Relaxed structures: Pbam Ru5Si3(100) on P63mc AlN(10-10)

2 cells of Ru5Si3(100) on 5 of AlN(10-10), with [001] along [2-423]; the film is strained by +0.0% and −1.8% in the plane and +1.4% along its normal. The learned potential PET-MAD placed the film on the substrate, for up to three pairs of terminations. DFT then relaxed up to 6 Å on each side of the interface, with the rest of the substrate held and the rest of the film rigid, and the same atoms of each slab alone.

The interface (70 Al, 70 N, 50 Ru and 30 Si atoms), relaxed in r2SCAN+rVV10:
220
Lattice="-6.2031 4.9718 0 -3.1016 -9.9436 0 0 0 44.8" pbc="T T F"
N -6.205 -6.856 6.96
N -3.103 -6.856 6.96
N -6.205 -1.884 6.96
N -3.103 -1.884 6.96
N -6.205 3.088 6.96
Al -6.206 -5.106 7.156
Al -3.104 -5.106 7.156
Al -6.206 -0.134 7.156
Al -3.104 -0.134 7.156
Al -6.206 4.838 7.156
Al -4.653 -7.439 7.726
Al -7.755 -2.468 7.726
Al -4.653 -2.468 7.726
Al -1.552 -2.468 7.726
Al -4.653 2.504 7.726
N -7.757 -4.367 7.79
N -4.655 -4.367 7.79
N -1.553 -4.367 7.79
N -4.655 0.605 7.79
N -1.553 0.605 7.79
N -4.654 -6.879 9.6
Al -7.755 -4.994 9.636
Al -4.654 -4.994 9.636
N -7.755 -1.907 9.6
N -4.654 -1.907 9.6
N -1.552 -1.907 9.6
Al -7.755 -0.022 9.636
Al -4.654 -0.022 9.636
Al -1.552 -0.023 9.636
N -4.654 3.065 9.6
N -3.103 -9.357 10.486
Al -6.204 -7.454 10.482
Al -3.103 -7.454 10.482
N -6.205 -4.386 10.486
N -3.103 -4.386 10.486
Al -6.204 -2.482 10.482
Al -3.103 -2.482 10.482
N -6.205 0.586 10.486
N -3.103 0.586 10.486
Al -6.204 2.49 10.482
N -6.203 -6.878 12.28
N -3.102 -6.878 12.28
Al -6.203 -4.98 12.28
Al -3.102 -4.98 12.28
N -6.203 -1.906 12.28
N -3.102 -1.906 12.28
Al -6.203 -0.008 12.28
Al -3.102 -0.008 12.28
N -6.203 3.066 12.28
Al -6.203 4.963 12.28
Al -4.652 -7.466 13.176
N -7.754 -4.392 13.176
N -4.652 -4.392 13.176
N -1.551 -4.392 13.176
Al -7.754 -2.494 13.176
Al -4.652 -2.494 13.176
Al -1.551 -2.494 13.176
N -4.652 0.58 13.176
N -1.551 0.58 13.176
Al -4.652 2.478 13.176
N -4.652 -6.878 14.967
Al -7.754 -4.98 14.967
Al -4.652 -4.98 14.967
N -7.754 -1.906 14.967
N -4.652 -1.906 14.967
N -1.551 -1.906 14.967
Al -7.754 -0.008 14.967
Al -4.652 -0.008 14.967
Al -1.551 -0.008 14.967
N -4.652 3.066 14.967
N -3.102 -9.364 15.862
Al -3.102 -7.466 15.862
N -6.203 -4.392 15.862
N -3.102 -4.392 15.862
Al -6.203 -2.494 15.862
Al -3.102 -2.494 15.862
N -6.203 0.58 15.862
N -3.102 0.58 15.862
Al -6.203 2.478 15.862
Al -3.102 2.478 15.862
N -6.203 -6.878 17.653
N -3.102 -6.878 17.653
Al -6.203 -4.98 17.653
Al -3.102 -4.98 17.653
N -6.203 -1.906 17.653
N -3.102 -1.906 17.653
Al -6.203 -0.008 17.653
Al -3.102 -0.008 17.653
N -6.203 3.066 17.653
Al -6.203 4.963 17.653
Al -4.652 -7.466 18.548
N -7.754 -4.392 18.548
N -4.652 -4.392 18.548
N -1.551 -4.392 18.548
Al -7.754 -2.494 18.548
Al -4.652 -2.494 18.548
Al -1.551 -2.494 18.548
N -4.652 0.58 18.548
N -1.551 0.58 18.548
Al -4.652 2.478 18.548
N -4.653 -6.873 20.331
Al -4.663 -4.976 20.343
N -7.75 -1.911 20.344
N -4.66 -1.902 20.34
N -1.552 -1.901 20.335
Al -7.747 -0.013 20.327
Al -4.658 -0.004 20.346
N -4.651 3.064 20.339
Al -7.755 -4.982 20.352
Al -1.547 -0.006 20.35
Al -3.111 -7.484 21.216
N -3.094 -4.373 21.184
Al -6.196 -2.494 21.246
Al -3.106 -2.48 21.226
N -6.213 0.573 21.249
N -3.108 0.586 21.229
Al -6.206 2.473 21.226
Al -3.096 2.48 21.233
N -3.095 -9.373 21.261
N -6.211 -4.388 21.27
Al -3.054 -4.978 22.939
N -6.196 -6.845 23.011
N -3.103 -6.85 22.979
N -3.105 -1.87 23.013
Al -3.106 0.009 23.033
N -6.21 3.06 23.013
Al -6.216 -4.963 23.089
N -6.195 -1.905 23.061
Al -6.231 -0.009 23.068
Al -0.007 -0.02 23.09
N -4.585 -4.333 23.798
N -1.57 0.67 23.832
N -1.583 -4.395 23.896
Al -7.782 -2.479 23.853
Al -1.57 -2.528 23.886
N -4.671 0.578 23.889
Al -4.646 2.467 23.909
Al -4.638 -7.354 23.971
N -7.777 -4.391 24.028
Al -4.616 -2.412 23.997
Si -4.107 -4.551 25.478
Ru -7.583 -5.878 25.828
Ru -1.663 0.69 25.834
Ru -4.714 0.202 25.923
Ru -1.796 -4.64 26.121
Ru -8.302 -3.246 26.122
Si -6.5 -1.571 26.232
Ru -1.396 -1.982 26.284
Ru -4.742 -6.546 26.495
Ru -4.38 -2.512 26.656
Si -6.044 -4.338 26.876
Si -3.376 1.921 26.962
Si -6.192 4.615 27.203
Ru -5.702 1.896 27.589
Si -2.483 -6.469 27.72
Ru -2.817 -0.478 27.831
Si -2.194 -2.897 28.287
Ru -4.026 -8.423 28.365
Ru -7.02 -5.913 28.419
Ru -3.878 -4.744 28.407
Si -5.168 -0.437 28.414
Ru -6.695 -2.597 28.45
Ru -7.29 0.206 29.243
Ru -0.433 -0.99 29.4
Ru -3.505 1.575 29.421
Ru -4.159 -2.294 29.473
Si -5.059 -6.578 29.676
Si -8.219 -4.149 29.685
Ru -2.672 -6.784 30.243
Si -5.804 1.882 30.196
Si -2.697 -0.58 30.308
Ru -5.759 -4.31 30.402
Si -3.359 -4.501 30.867
Si -6.479 -2.013 30.886
Ru -4.388 -8.812 31.077
Ru -7.49 -6.326 31.077
Ru -1.811 -2.619 31.133
Ru -4.913 -0.133 31.133
Ru -4.911 -6.346 32.006
Ru -8.013 -3.86 32.006
Ru -4.389 -2.6 32.062
Ru -7.49 -0.114 32.062
Si -0.287 -0.776 32.229
Si -3.388 1.71 32.229
Si -2.689 -6.783 32.897
Si -5.79 -4.298 32.897
Ru -2.687 -0.569 32.896
Ru -5.789 1.917 32.896
Si -1.977 -2.827 33.557
Si -5.078 -0.341 33.557
Ru -4.104 -8.491 33.709
Ru -7.205 -6.005 33.709
Ru -3.537 -4.691 33.728
Ru -6.639 -2.205 33.728
Ru -4.085 -2.243 34.709
Ru -0.496 -1.045 34.705
Ru -7.187 0.242 34.709
Ru -3.597 1.441 34.705
Si -5.102 -6.58 34.779
Si -8.203 -4.094 34.779
Ru -2.698 -6.786 35.4
Ru -5.8 -4.3 35.4
Si -2.655 -0.554 35.51
Si -5.757 1.932 35.51
Si -3.393 -4.538 36.113
Si -6.495 -2.052 36.113
Ru -4.329 -8.734 36.364
Ru -7.431 -6.248 36.364
Ru -1.87 -2.722 36.51
Ru -4.971 -0.236 36.51
Ru -4.854 -6.235 37.179
Ru -7.955 -3.749 37.179
Ru -4.376 -2.648 37.3
Si -0.312 -0.815 37.289
Ru -7.477 -0.162 37.3
Si -3.413 1.671 37.289
Si -2.784 -6.821 37.947
Si -5.885 -4.335 37.947
Ru -2.743 -0.644 37.858
Ru -5.845 1.842 37.858

The strained slab of Pbam Ru5Si3(100) alone (50 Ru and 30 Si atoms), relaxed in r2SCAN+rVV10:
80
Lattice="-6.2031 4.9718 0 -3.1016 -9.9436 0 0 0 25.6" pbc="T T F"
Ru -1.424 0.976 6.814
Ru -4.523 3.47 6.809
Si -3.608 -4.786 6.905
Si -6.705 -2.299 6.904
Ru -1.917 -2.702 6.982
Ru -5.019 -0.215 6.979
Ru -5.076 -6.531 7.738
Ru -8.177 -4.044 7.729
Ru -4.369 -2.576 7.687
Ru -7.471 -0.088 7.685
Si -0.473 -0.987 7.793
Si -3.576 1.5 7.788
Si -2.718 -6.819 8.418
Si -5.819 -4.333 8.432
Ru -2.731 -0.607 8.661
Ru -5.832 1.877 8.661
Ru -4.146 -8.521 9.336
Ru -7.254 -6.034 9.335
Si -2.016 -2.859 9.331
Si -5.118 -0.374 9.33
Ru -3.615 -4.789 9.373
Ru -6.72 -2.302 9.371
Ru -4.145 -2.313 10.331
Ru -0.487 -1.01 10.261
Ru -7.244 0.175 10.332
Ru -3.585 1.48 10.258
Si -5.113 -6.579 10.464
Si -8.216 -4.094 10.466
Ru -2.746 -6.835 11.148
Ru -5.848 -4.35 11.144
Si -2.739 -0.604 11.198
Si -5.839 1.881 11.199
Si -3.432 -4.549 11.832
Si -6.533 -2.063 11.83
Ru -4.429 -8.851 11.977
Ru -7.531 -6.365 11.977
Ru -1.852 -2.657 12.033
Ru -4.954 -0.171 12.033
Ru -4.952 -6.385 12.906
Ru -8.054 -3.899 12.906
Ru -4.43 -2.638 12.962
Ru -7.532 -0.152 12.962
Si -0.328 -0.815 13.129
Si -3.43 1.671 13.129
Si -2.73 -6.822 13.797
Si -5.831 -4.336 13.797
Ru -2.728 -0.607 13.796
Ru -5.83 1.879 13.796
Si -2.018 -2.865 14.457
Si -5.119 -0.38 14.457
Ru -4.145 -8.529 14.609
Ru -7.246 -6.043 14.609
Ru -3.578 -4.729 14.628
Ru -6.68 -2.243 14.628
Ru -4.127 -2.282 15.609
Ru -0.537 -1.084 15.604
Ru -7.228 0.204 15.609
Ru -3.639 1.402 15.604
Si -5.143 -6.618 15.679
Si -8.245 -4.133 15.679
Ru -2.739 -6.825 16.3
Ru -5.841 -4.339 16.3
Si -2.696 -0.592 16.41
Si -5.798 1.894 16.41
Si -3.434 -4.576 17.013
Si -6.536 -2.09 17.013
Ru -4.371 -8.772 17.264
Ru -7.472 -6.286 17.264
Ru -1.911 -2.761 17.41
Ru -5.013 -0.275 17.41
Ru -4.895 -6.273 18.078
Ru -7.996 -3.787 18.078
Ru -4.417 -2.686 18.201
Si -0.353 -0.854 18.189
Ru -7.519 -0.2 18.201
Si -3.455 1.632 18.189
Si -2.825 -6.86 18.847
Si -5.926 -4.374 18.847
Ru -2.784 -0.682 18.758
Ru -5.886 1.804 18.758

The interface (70 Al, 70 N, 50 Ru and 30 Si atoms), relaxed in r2SCAN+rVV10:
220
Lattice="-6.2031 4.9718 0 -3.1016 -9.9436 0 0 0 44.8" pbc="T T F"
N -6.205 -6.856 7.033
N -3.103 -6.856 7.033
N -6.205 -1.884 7.033
N -3.103 -1.884 7.033
N -6.205 3.088 7.033
Al -6.206 -5.106 7.229
Al -3.104 -5.106 7.229
Al -6.206 -0.134 7.229
Al -3.104 -0.134 7.229
Al -6.206 4.838 7.229
Al -4.653 -7.439 7.799
Al -7.755 -2.468 7.799
Al -4.653 -2.468 7.799
Al -1.552 -2.468 7.799
Al -4.653 2.504 7.799
N -7.757 -4.367 7.862
N -4.655 -4.367 7.862
N -1.553 -4.367 7.862
N -4.655 0.605 7.862
N -1.553 0.605 7.862
N -4.654 -6.879 9.672
Al -7.755 -4.994 9.708
Al -4.654 -4.994 9.708
N -7.755 -1.907 9.672
N -4.654 -1.907 9.672
N -1.552 -1.907 9.672
Al -7.755 -0.022 9.708
Al -4.654 -0.022 9.708
Al -1.552 -0.023 9.708
N -4.654 3.065 9.672
N -3.103 -9.357 10.559
Al -6.204 -7.454 10.555
Al -3.103 -7.454 10.555
N -6.205 -4.386 10.559
N -3.103 -4.386 10.559
Al -6.204 -2.482 10.555
Al -3.103 -2.482 10.555
N -6.205 0.586 10.559
N -3.103 0.586 10.559
Al -6.204 2.49 10.555
N -6.203 -6.878 12.353
N -3.102 -6.878 12.353
Al -6.203 -4.98 12.353
Al -3.102 -4.98 12.353
N -6.203 -1.906 12.353
N -3.102 -1.906 12.353
Al -6.203 -0.008 12.353
Al -3.102 -0.008 12.353
N -6.203 3.066 12.353
Al -6.203 4.963 12.353
Al -4.652 -7.466 13.248
N -7.754 -4.392 13.248
N -4.652 -4.392 13.248
N -1.551 -4.392 13.248
Al -7.754 -2.494 13.248
Al -4.652 -2.494 13.248
Al -1.551 -2.494 13.248
N -4.652 0.58 13.248
N -1.551 0.58 13.248
Al -4.652 2.478 13.248
N -4.652 -6.878 15.039
Al -7.754 -4.98 15.039
Al -4.652 -4.98 15.039
N -7.754 -1.906 15.039
N -4.652 -1.906 15.039
N -1.551 -1.906 15.039
Al -7.754 -0.008 15.039
Al -4.652 -0.008 15.039
Al -1.551 -0.008 15.039
N -4.652 3.066 15.039
N -3.102 -9.364 15.934
Al -3.102 -7.466 15.934
N -6.203 -4.392 15.934
N -3.102 -4.392 15.934
Al -6.203 -2.494 15.934
Al -3.102 -2.494 15.934
N -6.203 0.58 15.934
N -3.102 0.58 15.934
Al -6.203 2.478 15.934
Al -3.102 2.478 15.934
N -6.203 -6.878 17.725
N -3.102 -6.878 17.725
Al -6.203 -4.98 17.725
Al -3.102 -4.98 17.725
N -6.203 -1.906 17.725
N -3.102 -1.906 17.725
Al -6.203 -0.008 17.725
Al -3.102 -0.008 17.725
N -6.203 3.066 17.725
Al -6.203 4.963 17.725
Al -4.652 -7.466 18.62
N -7.754 -4.392 18.62
N -4.652 -4.392 18.62
N -1.551 -4.392 18.62
Al -7.754 -2.494 18.62
Al -4.652 -2.494 18.62
Al -1.551 -2.494 18.62
N -4.652 0.58 18.62
N -1.551 0.58 18.62
Al -4.652 2.478 18.62
N -4.642 -6.877 20.41
Al -7.751 -4.978 20.424
Al -4.661 -4.976 20.42
Al -1.568 -4.979 20.404
N -7.751 -1.902 20.405
N -4.658 -1.91 20.428
N -1.562 -1.9 20.417
Al -4.66 -0.012 20.409
Al -1.541 0 20.428
N -4.66 3.069 20.397
N -3.078 -9.355 21.345
Al -3.082 -7.463 21.305
N -6.209 -4.392 21.332
N -3.112 -4.384 21.31
Al -6.215 -2.506 21.316
Al -3.107 -2.493 21.327
N -6.227 0.584 21.277
N -3.108 0.575 21.283
Al -6.208 2.48 21.285
Al -3.108 2.469 21.267
N -6.222 -6.834 23.025
N -3.066 -6.843 23.093
Al -3.137 -4.951 23.114
N -6.247 -1.927 23.107
Al -6.234 -0.042 23.05
Al -3.124 -0.007 23.099
N -6.19 3.111 23.066
Al -6.191 -4.968 23.152
Al -9.29 -4.942 23.177
N -3.096 -1.894 23.162
Al -4.669 -7.429 23.82
N -4.706 0.585 23.831
N -1.564 -4.349 23.924
N -1.581 0.677 23.86
Al -4.631 2.429 23.926
N -4.651 -4.362 24.003
Al -4.708 -2.496 24.041
Al -1.475 -2.475 23.966
Al -7.771 -2.406 24.141
N -7.693 -4.401 24.173
Si -1.711 -4.502 25.728
Ru -2.999 -1.841 25.817
Ru -5.173 -0.201 25.799
Ru -5.176 3.972 25.8
Ru -2.226 1.187 25.854
Si -6.924 -4.061 26.035
Si -3.835 -6.801 26.228
Ru -4.386 -4.372 26.29
Ru -7.576 -1.754 26.604
Si -4.419 1.897 26.666
Si -1.137 -0.694 26.762
Si -5.111 -2.154 27.129
Ru -6.747 2.043 27.054
Ru -2.919 -8.793 27.405
Ru -6.041 -6.344 27.357
Ru -3.455 -0.149 27.788
Ru -2.996 -2.683 28.269
Ru -6.041 -0.201 28.346
Ru -6.52 -3.817 28.369
Si -5.081 -8.27 28.532
Ru -3.535 -6.401 28.491
Si -8.059 -5.668 28.668
Si -4.33 -4.303 29.24
Ru -1.159 -0.702 29.215
Ru -4.482 1.952 29.217
Si -7.461 -1.789 29.257
Si -6.901 1.931 29.533
Ru -5.82 -5.989 30.01
Ru -8.848 -3.547 30.028
Ru -5.197 -2.229 30.13
Si -3.625 -0.318 30.113
Ru -2.155 -4.755 30.15
Ru -2.13 1.479 30.927
Ru -2.668 -2.287 31.025
Ru -5.769 0.199 31.025
Ru -5.229 3.967 31.064
Si -3.668 -6.595 31.192
Si -6.77 -4.109 31.192
Ru -4.366 -4.314 31.858
Ru -7.468 -1.829 31.858
Si -1.268 -0.588 31.861
Si -4.37 1.898 31.861
Si -1.971 -4.524 32.527
Si -5.073 -2.038 32.527
Ru -2.971 -8.83 32.693
Ru -6.072 -6.345 32.693
Ru -3.495 -0.151 32.749
Ru -6.597 2.335 32.749
Ru -3.52 -6.387 33.579
Ru -6.621 -3.901 33.579
Si -5.091 -8.277 33.724
Si -8.192 -5.791 33.724
Ru -2.957 -2.611 33.665
Ru -6.059 -0.125 33.665
Si -4.383 -4.329 34.449
Si -7.484 -1.843 34.449
Ru -1.282 -0.593 34.503
Ru -4.384 1.893 34.503
Ru -2.118 -4.716 35.212
Ru -5.219 -2.231 35.212
Si -3.651 -0.337 35.241
Si -6.753 2.149 35.241
Ru -2.672 -8.44 35.352
Ru -5.773 -5.954 35.352
Ru -2.056 1.597 36.123
Ru -5.158 4.083 36.123
Ru -2.726 -2.324 36.324
Ru -5.828 0.162 36.324
Ru -4.348 -4.319 36.967
Ru -7.45 -1.833 36.967
Si -1.26 -0.548 36.988
Si -4.361 1.938 36.988
Si -3.723 -6.68 37.068
Si -6.824 -4.194 37.068
Si -1.832 -4.373 37.527
Si -4.933 -1.887 37.527
Ru -3.415 -0.036 37.829
Ru -6.517 2.45 37.829
Ru -2.96 -8.862 37.892
Ru -6.061 -6.376 37.892

The strained slab of Pbam Ru5Si3(100) alone (50 Ru and 30 Si atoms), relaxed in r2SCAN+rVV10:
80
Lattice="-6.2031 4.9718 0 -3.1016 -9.9436 0 0 0 25.6" pbc="T T F"
Ru -2.205 1.451 6.743
Ru -2.485 -2.483 6.808
Ru -6.076 0.393 6.816
Ru -5.49 3.714 6.863
Si -3.83 -6.67 7.103
Si -7.076 -4.394 7.249
Si -4.922 -1.81 7.384
Si -1.362 -0.616 7.616
Si -4.43 1.835 7.614
Si -2.153 -4.673 7.748
Ru -4.631 -4.217 7.712
Ru -7.382 -1.982 7.724
Ru -3.03 -8.792 8.338
Ru -6.068 -6.371 8.344
Ru -3.558 -0.197 8.353
Ru -6.84 2.08 8.686
Ru -3.128 -2.615 9.306
Ru -6.024 -0.266 9.308
Si -5.294 3.96 9.3
Ru -3.476 -6.289 9.365
Si -5.073 -8.217 9.542
Ru -6.849 -4.122 9.63
Si -4.459 -4.283 10.197
Si -7.474 -1.85 10.197
Ru -1.356 -0.589 10.161
Ru -4.406 1.851 10.168
Si -3.805 -0.485 10.73
Ru -2.842 -8.445 10.999
Ru -5.747 -6.116 11.001
Ru -2.118 -4.672 11.061
Si -6.754 2.194 11.07
Ru -5.335 -2.31 11.155
Ru -5.249 4 11.82
Ru -2.263 1.377 11.945
Ru -2.72 -2.289 11.997
Ru -5.821 0.197 11.997
Si -3.72 -6.597 12.165
Si -6.822 -4.111 12.165
Ru -4.418 -4.316 12.83
Ru -7.52 -1.831 12.83
Si -1.32 -0.59 12.833
Si -4.422 1.896 12.833
Si -2.023 -4.526 13.5
Si -5.125 -2.04 13.5
Ru -3.023 -8.832 13.665
Ru -6.124 -6.347 13.665
Ru -3.547 -0.153 13.721
Ru -6.649 2.333 13.721
Ru -3.572 -6.389 14.551
Ru -6.673 -3.903 14.551
Ru -3.009 -2.613 14.637
Ru -6.111 -0.127 14.637
Si -5.143 -8.279 14.696
Si -8.244 -5.793 14.696
Si -4.435 -4.331 15.421
Si -7.536 -1.845 15.421
Ru -1.334 -0.595 15.475
Ru -4.436 1.891 15.475
Ru -2.17 -4.718 16.184
Ru -5.271 -2.232 16.184
Si -3.703 -0.339 16.213
Si -6.805 2.147 16.213
Ru -2.724 -8.442 16.324
Ru -5.825 -5.956 16.324
Ru -2.108 1.595 17.095
Ru -5.21 4.081 17.095
Ru -2.778 -2.326 17.296
Ru -5.88 0.16 17.296
Ru -4.4 -4.321 17.939
Ru -7.502 -1.835 17.939
Si -3.775 -6.682 18.041
Si -6.876 -4.196 18.041
Si -1.312 -0.55 17.96
Si -4.413 1.936 17.96
Si -1.884 -4.375 18.499
Si -4.985 -1.889 18.499
Ru -3.467 -0.038 18.801
Ru -6.569 2.448 18.801
Ru -3.012 -8.864 18.864
Ru -6.113 -6.378 18.864

The interface (70 Al, 70 N, 50 Ru and 30 Si atoms), relaxed in r2SCAN+rVV10:
220
Lattice="-6.2031 4.9718 0 -3.1016 -9.9436 0 0 0 44.8" pbc="T T F"
N -6.205 -6.856 7.014
N -3.103 -6.856 7.014
N -6.205 -1.884 7.014
N -3.103 -1.884 7.014
N -6.205 3.088 7.014
Al -6.206 -5.106 7.21
Al -3.104 -5.106 7.21
Al -6.206 -0.134 7.21
Al -3.104 -0.134 7.21
Al -6.206 4.838 7.21
Al -4.653 -7.439 7.78
N -7.757 -4.367 7.843
N -4.655 -4.367 7.843
N -1.553 -4.367 7.843
Al -7.755 -2.468 7.78
Al -4.653 -2.468 7.78
Al -1.552 -2.468 7.78
N -4.655 0.605 7.843
N -1.553 0.605 7.843
Al -4.653 2.504 7.78
N -4.654 -6.879 9.653
Al -7.755 -4.994 9.689
Al -4.654 -4.994 9.689
N -7.755 -1.907 9.653
N -4.654 -1.907 9.653
N -1.552 -1.907 9.653
Al -7.755 -0.022 9.689
Al -4.654 -0.022 9.689
Al -1.552 -0.023 9.689
N -4.654 3.065 9.653
N -3.103 -9.357 10.539
Al -6.204 -7.454 10.536
Al -3.103 -7.454 10.536
N -6.205 -4.386 10.539
N -3.103 -4.386 10.539
Al -6.204 -2.482 10.536
Al -3.103 -2.482 10.536
N -6.205 0.586 10.539
N -3.103 0.586 10.539
Al -6.204 2.49 10.536
N -6.203 -6.878 12.334
N -3.102 -6.878 12.334
Al -6.203 -4.98 12.334
Al -3.102 -4.98 12.334
N -6.203 -1.906 12.334
N -3.102 -1.906 12.334
Al -6.203 -0.008 12.334
Al -3.102 -0.008 12.334
N -6.203 3.066 12.334
Al -6.203 4.963 12.334
Al -4.652 -7.466 13.229
N -7.754 -4.392 13.229
N -4.652 -4.392 13.229
N -1.551 -4.392 13.229
Al -7.754 -2.494 13.229
Al -4.652 -2.494 13.229
Al -1.551 -2.494 13.229
N -4.652 0.58 13.229
N -1.551 0.58 13.229
Al -4.652 2.478 13.229
N -4.652 -6.878 15.02
Al -7.754 -4.98 15.02
Al -4.652 -4.98 15.02
N -7.754 -1.906 15.02
N -4.652 -1.906 15.02
N -1.551 -1.906 15.02
Al -7.754 -0.008 15.02
Al -4.652 -0.008 15.02
Al -1.551 -0.008 15.02
N -4.652 3.066 15.02
N -3.102 -9.364 15.915
Al -3.102 -7.466 15.915
N -6.203 -4.392 15.915
N -3.102 -4.392 15.915
Al -6.203 -2.494 15.915
Al -3.102 -2.494 15.915
N -6.203 0.58 15.915
N -3.102 0.58 15.915
Al -6.203 2.478 15.915
Al -3.102 2.478 15.915
N -6.203 -6.878 17.706
N -3.102 -6.878 17.706
Al -6.203 -4.98 17.706
Al -3.102 -4.98 17.706
N -6.203 -1.906 17.706
N -3.102 -1.906 17.706
Al -6.203 -0.008 17.706
Al -3.102 -0.008 17.706
N -6.203 3.066 17.706
Al -6.203 4.963 17.706
Al -4.652 -7.466 18.601
N -7.754 -4.392 18.601
N -4.652 -4.392 18.601
N -1.551 -4.392 18.601
Al -7.754 -2.494 18.601
Al -4.652 -2.494 18.601
Al -1.551 -2.494 18.601
N -4.652 0.58 18.601
N -1.551 0.58 18.601
Al -4.652 2.478 18.601
N -4.666 -6.88 20.381
Al -7.745 -4.982 20.401
Al -4.658 -4.985 20.385
N -7.747 -1.908 20.387
N -4.664 -1.894 20.386
N -1.556 -1.906 20.4
Al -7.752 -0.005 20.394
Al -4.655 0.003 20.405
Al -1.544 -0.012 20.39
N -4.641 3.061 20.411
Al -3.109 -7.477 21.243
N -3.098 -9.371 21.291
Al -6.188 -7.464 21.328
N -6.193 -4.396 21.306
N -3.114 -4.375 21.25
Al -6.198 -2.492 21.303
Al -3.128 -2.491 21.278
N -6.21 0.588 21.301
N -3.081 0.582 21.289
Al -6.204 2.475 21.286
N -3.152 -6.84 22.973
Al -3.112 -4.966 23.028
Al -9.274 -4.955 23.1
Al -6.191 -4.971 23.112
N -6.187 -1.875 23.084
N -3.16 -1.915 23.083
Al -6.218 -0.001 23.128
Al -3.082 -0.035 23.066
N -6.209 3.1 23.091
N -6.177 -6.863 23.162
N -4.623 0.598 23.842
N -1.603 -4.414 23.926
N -7.729 -4.253 23.898
Al -1.629 -2.582 23.881
Al -7.813 -2.264 23.93
N -4.627 -4.42 24
N -1.527 0.597 23.989
Al -4.66 2.437 23.952
Al -4.569 -7.439 24.072
Al -4.684 -2.47 24.129
Si -4.318 -5.18 25.646
Si -7.599 -3.96 25.64
Si -1.616 0.207 25.762
Ru -4.201 0.393 25.848
Ru -6.704 2.994 25.899
Ru -2.277 -4.103 26.209
Ru -2.768 -7.087 26.28
Ru -5.994 -1.975 26.344
Si -4.421 2.769 26.49
Ru -6.249 -5.277 26.96
Ru -3.033 -1.488 27.069
Ru -5.265 -7.855 27.192
Ru -9.002 -4.805 27.346
Ru -6.058 0.918 27.389
Si -4.426 -3.322 27.579
Si -7.66 -0.786 27.744
Si -0.812 -1.911 28.242
Ru -3.914 -5.61 28.342
Ru -7.065 -3.13 28.422
Si -3.841 0.652 28.363
Si -3.244 -7.893 28.818
Ru -4.681 2.831 28.912
Ru -2.238 -3.576 28.996
Ru -5.305 -1.124 29.004
Ru -1.756 0.061 29.147
Si -6.239 -5.268 29.31
Ru -5.266 -7.356 30.027
Ru -4.758 -3.508 30.025
Ru -8.504 -4.779 30.092
Ru -7.868 -1.034 30.086
Si -3.2 -1.651 30.239
Si -6.333 0.786 30.19
Ru -0.752 -1.932 30.826
Si -3.916 -5.603 30.892
Si -7.015 -3.116 30.916
Ru -3.974 0.659 30.85
Si -1.503 0.409 31.534
Si -4.605 2.895 31.534
Ru -2.502 -3.897 31.7
Ru -5.604 -1.411 31.7
Ru -3.027 -7.647 31.756
Ru -6.128 -5.161 31.756
Ru -3.025 -1.431 32.629
Ru -6.127 1.055 32.629
Ru -5.604 -7.628 32.685
Ru -8.706 -5.142 32.685
Si -4.604 -3.319 32.852
Si -7.706 -0.833 32.852
Ru -3.91 -5.604 33.503
Ru -7.012 -3.118 33.503
Si -0.808 -1.864 33.478
Si -3.91 0.622 33.478
Si -3.181 -7.838 34.212
Si -6.283 -5.352 34.212
Ru -2.222 -3.576 34.315
Ru -5.323 -1.09 34.315
Ru -1.647 0.235 34.369
Ru -4.748 2.721 34.369
Ru -5.306 -7.271 35.342
Ru -8.407 -4.785 35.342
Ru -4.797 -3.565 35.255
Si -3.185 -1.626 35.342
Ru -7.898 -1.079 35.255
Si -6.286 0.86 35.342
Ru -0.806 -1.865 36.007
Ru -3.908 0.621 36.007
Si -3.886 -5.58 36.214
Si -6.988 -3.094 36.214
Si -1.583 0.321 36.814
Si -4.684 2.807 36.814
Ru -2.425 -3.823 36.93
Ru -5.526 -1.337 36.93
Ru -3.088 -7.724 36.999
Ru -6.19 -5.238 36.999
Si -4.678 -3.449 37.714
Ru -3.01 -1.394 37.67
Si -7.779 -0.963 37.714
Ru -6.112 1.091 37.67
Ru -5.729 -7.773 37.849
Ru -8.831 -5.288 37.849
